Relaxed surfaces of TiHfO4 (P2/c)

Miller indices refer to the conventional cell with roughly a = 4.9 Å, b = 5.2 Å, c = 5.0 Å, beta = 96.0°. A slab's termination, or an adsorbate's site, needn't be the most stable one. Unless it was free, the lattice is the bulk crystal's, which may come from another functional.

A (010) slab (4 Hf, 16 O and 4 Ti atoms), relaxed in r2SCAN:
24
Lattice="4.8842 0 0 -0.6122 4.9836 0 0 0 24.659" pbc="T T F"
O 3.463 2.57 7.512
O 0.503 4.905 7.512
Ti -0.153 1.246 8.048
Hf 1.983 3.738 8.459
O 3.562 0.399 9.147
O 1.016 2.093 9.147
O 3.218 2.923 10.189
O 0.748 4.552 10.189
Hf 2.289 1.246 10.904
Ti -0.459 3.738 11.32
O 3.724 0.109 11.882
O 0.854 2.383 11.882
O 3.418 2.601 12.776
O 0.548 4.875 12.776
Ti -0.153 1.246 13.339
Hf 1.983 3.738 13.755
O 3.524 0.431 14.47
O 1.054 2.06 14.47
O 3.256 2.891 15.512
O 0.71 4.585 15.512
Hf 2.289 1.246 16.2
Ti -0.459 3.738 16.61
O 3.769 0.078 17.147
O 0.809 2.414 17.147

A (11-1) slab (8 Hf, 32 O and 8 Ti atoms), relaxed in r2SCAN:
48
Lattice="6.564 0 0 -3.1787 6.3563 0 0 0 25.9903" pbc="T T F"
O 2.223 4.527 7.404
O 4.251 2.229 7.586
O -0.857 4.587 7.707
O 0.563 1.716 8.025
Ti 0.929 5.38 8.343
Hf 2.444 2.603 8.501
Ti -0.951 2.866 8.486
O 2.704 0.489 8.572
Hf -2.317 5.943 8.614
O 2.253 6.318 9.312
O 3.984 3.942 9.446
O 0.859 3.929 9.473
O -0.918 2.349 10.451
O 2.389 2.284 10.596
O -2.165 6.319 10.62
Ti 4.026 3.405 11.304
O 0.528 5.851 11.262
Hf 5.614 0.418 11.388
Hf 0.744 3.672 11.55
Ti 2.397 0.68 11.691
O 2.66 4.591 11.701
O -1.163 4.138 12.316
O 0.658 1.711 12.442
O 3.992 1.776 12.396
O 2.314 0.185 13.548
O 5.544 0.12 13.595
O 0.957 4.114 13.674
Ti 0.576 1.215 14.299
O 3.698 3.661 14.289
Hf -0.95 4.58 14.44
Hf 3.922 1.478 14.603
O -0.735 2.401 14.728
Ti 2.331 4.847 14.686
O 1.959 1.933 15.371
O -2.595 5.968 15.394
O 0.712 5.903 15.539
O -1.065 4.323 16.517
O 2.374 4.31 16.544
O 4.105 1.934 16.678
O 0.268 1.407 17.419
Hf 2.111 2.309 17.377
Ti 0.745 5.386 17.505
Hf -2.651 5.649 17.489
Ti -1.135 2.872 17.647
O 2.409 0.18 17.966
O 0.65 3.665 18.283
O 2.107 6.023 18.405
O 4.135 3.725 18.586

A (111) slab (8 Hf, 32 O and 8 Ti atoms), relaxed in r2SCAN:
48
Lattice="7.4194 0 0 3.6183 6.1168 0 0 0 25.5457" pbc="T T F"
O 3.923 5.777 7.434
O 8.555 5.528 7.841
O 6.365 3.333 7.876
O 2.628 3.211 8.157
Ti 8.099 3.903 8.425
Hf 6.435 0.731 8.47
Hf 4.545 4.239 8.56
Ti 2.651 1.455 9.002
O 4.543 1.748 9.146
O 8.191 1.863 9.207
O 5.972 5.756 9.236
O 10.454 5.428 9.797
O 7.82 4.166 10.238
O 4.959 3.873 10.614
O 2.727 1.644 10.871
O 6.408 1.586 11.08
Ti 4.644 2.169 11.203
Hf 6.38 5.38 11.329
Hf 8.237 2.505 11.427
Ti 10.063 5.705 11.597
O 0.903 0.097 11.915
O 4.608 0.128 11.856
O 9.745 3.972 12.094
O 6.808 3.734 12.532
O 4.229 2.383 13.014
O 1.293 2.145 13.452
O 10.134 6.02 13.631
O 6.43 5.989 13.69
Ti 0.975 0.412 13.949
Hf 2.801 3.612 14.119
Hf 4.658 0.737 14.217
Ti 6.394 3.948 14.342
O 4.629 4.531 14.465
O 8.31 4.473 14.675
O 6.078 2.244 14.932
O 3.218 1.951 15.308
O 0.584 0.689 15.749
O 5.066 0.36 16.31
O 2.847 4.254 16.339
O 6.495 4.368 16.4
Ti 8.387 4.661 16.544
Hf 6.493 1.877 16.986
Ti 2.938 2.214 17.121
Hf 4.603 5.386 17.076
O 8.41 2.906 17.389
O 2.483 0.589 17.705
O 4.673 2.784 17.67
O 7.115 0.339 18.112

A (110) slab (8 Hf, 32 O and 8 Ti atoms), relaxed in r2SCAN:
48
Lattice="5.021 0 0 0.5955 7.0818 0 0 0 27.9955" pbc="T T F"
O 1.527 1.532 6.691
O 1.19 4.941 6.664
Ti 1.124 3.219 7.38
Hf 1.699 6.761 7.356
O 4.466 2.771 7.776
O 3.445 6.21 7.937
O 1.973 3.476 9.042
O 0.153 0.03 9.054
Hf 3.752 2.607 9.61
Ti 4.094 6.266 9.625
O 4.659 4.49 9.833
O 2.698 0.913 10.009
O 2.545 5.765 10.737
O 0.367 2.189 10.853
Ti 1.118 0.495 11.073
Hf 1.225 4.257 11.063
O 5.18 6.454 11.472
O 2.898 3.125 11.586
O 1.832 0.482 12.761
O 5.229 4.225 12.848
Ti 3.684 3.085 13.246
Hf 4.119 6.414 13.253
O 4.361 1.334 13.435
O 2.843 4.871 13.623
O 2.178 2.656 14.372
O 0.66 6.193 14.56
Hf 0.902 1.112 14.743
Ti 1.337 4.441 14.75
O 4.813 3.302 15.147
O 3.189 7.045 15.235
O 2.123 4.402 16.409
O 4.862 1.073 16.523
Hf 3.796 3.27 16.933
Ti 3.903 7.032 16.923
O 4.654 5.337 17.142
O 2.476 1.762 17.259
O 2.324 6.613 17.987
O 0.362 3.037 18.162
Ti 0.927 1.261 18.37
Hf 1.269 4.92 18.386
O 4.272 0.415 18.942
O 3.048 4.051 18.953
O 1.576 1.317 20.058
O 0.555 4.756 20.219
Hf 3.322 0.766 20.64
Ti 3.897 4.308 20.615
O 3.831 2.586 21.332
O 3.494 5.995 21.305

A (011) slab (6 Hf, 24 O and 6 Ti atoms), relaxed in r2SCAN:
36
Lattice="4.8842 0 0 -0.6122 7.1755 0 0 0 25.8551" pbc="T T F"
O 0.915 1.197 7.217
O 2.925 5.789 7.669
Ti 4.572 0.068 7.921
O 0.929 3.853 8.276
Hf 1.712 2.155 8.814
O 3.459 1.018 8.945
Hf 1.781 5.297 9.232
O 0.226 6.797 9.347
O 3.002 3.621 9.826
O 0.613 2.049 10.471
Ti 4.65 0.289 10.951
O 0.542 4.703 11.031
O 2.773 6.099 10.972
Ti 4.164 3.331 11.206
O 3.443 1.548 11.709
O 1.027 0.035 12.221
Hf 1.604 5.299 12.645
O 3.061 3.862 12.701
Hf 2.056 1.624 13.21
O 0.598 3.06 13.154
O 2.633 6.887 13.635
O 0.216 5.375 14.146
Ti 4.38 3.591 14.649
O 3.118 2.22 14.824
O 0.887 0.823 14.883
Ti 3.894 6.634 14.904
O 3.047 4.873 15.384
O 0.657 3.301 16.029
O 3.434 0.125 16.508
Hf 1.879 1.626 16.623
O 0.201 5.904 16.91
Hf 1.948 4.768 17.042
O 2.73 3.07 17.579
Ti 3.972 6.854 17.934
O 0.735 1.133 18.186
O 2.744 5.726 18.638

A (021) slab (10 Hf, 40 O and 10 Ti atoms), relaxed in r2SCAN:
60
Lattice="4.8842 0 0 -1.2244 11.2248 0 0 0 26.173" pbc="T T F"
O 0.996 0.598 7.332
O 1.279 3.328 7.446
O 0.185 6.399 7.543
Hf 1.555 5.094 8.199
O 0.231 9.2 8.237
Ti -1.069 10.596 8.312
Hf 1.945 1.834 8.605
Ti -0.686 7.53 8.694
O 2.772 8.954 8.737
O 3.541 0.403 9.033
O 3.192 3.556 8.998
O 2.821 6.308 9.267
O 0.648 4.989 9.938
O -0.16 11.048 9.884
O 0.664 2.327 10.084
Hf 1.324 9.457 10.066
O 0.402 7.576 10.158
Ti 4.211 3.706 10.447
Ti 4.656 0.762 11.033
O 3.395 2.177 11.345
Hf 1.691 6.247 11.292
O 2.608 8.065 11.32
O 2.218 10.709 11.549
O 3.034 4.692 11.636
O 0.059 9.423 12.007
O 0.504 4.065 12.338
O 1.012 0.926 12.385
O 0.269 6.744 12.744
Hf 1.997 2.728 12.793
Ti 3.764 8.226 12.764
Ti 4.168 5.05 13.409
O 2.778 6.532 13.429
Hf 1.05 10.548 13.38
O 3.26 1.125 13.788
O 2.544 9.211 13.835
O 2.989 3.853 14.166
O 0.014 8.584 14.537
O 0.829 2.567 14.624
O -0.347 11.099 14.829
O 0.439 5.211 14.853
Hf 1.356 7.028 14.881
Ti 4.5 1.289 15.14
Ti 3.72 9.57 15.726
O 2.645 5.699 16.015
Hf 1.724 3.818 16.107
O 2.383 10.948 16.089
O 2.4 8.286 16.235
O 3.208 2.228 16.289
O 0.227 6.967 16.906
O 0.731 1.648 17.14
O -0.145 9.72 17.175
O 0.275 4.321 17.436
Ti 3.734 5.746 17.479
Hf 2.327 0.217 17.568
Ti 4.117 2.68 17.861
O 2.816 4.076 17.936
Hf 1.493 8.181 17.974
O 2.863 6.877 18.63
O 1.769 9.948 18.727
O 3.276 1.453 18.841
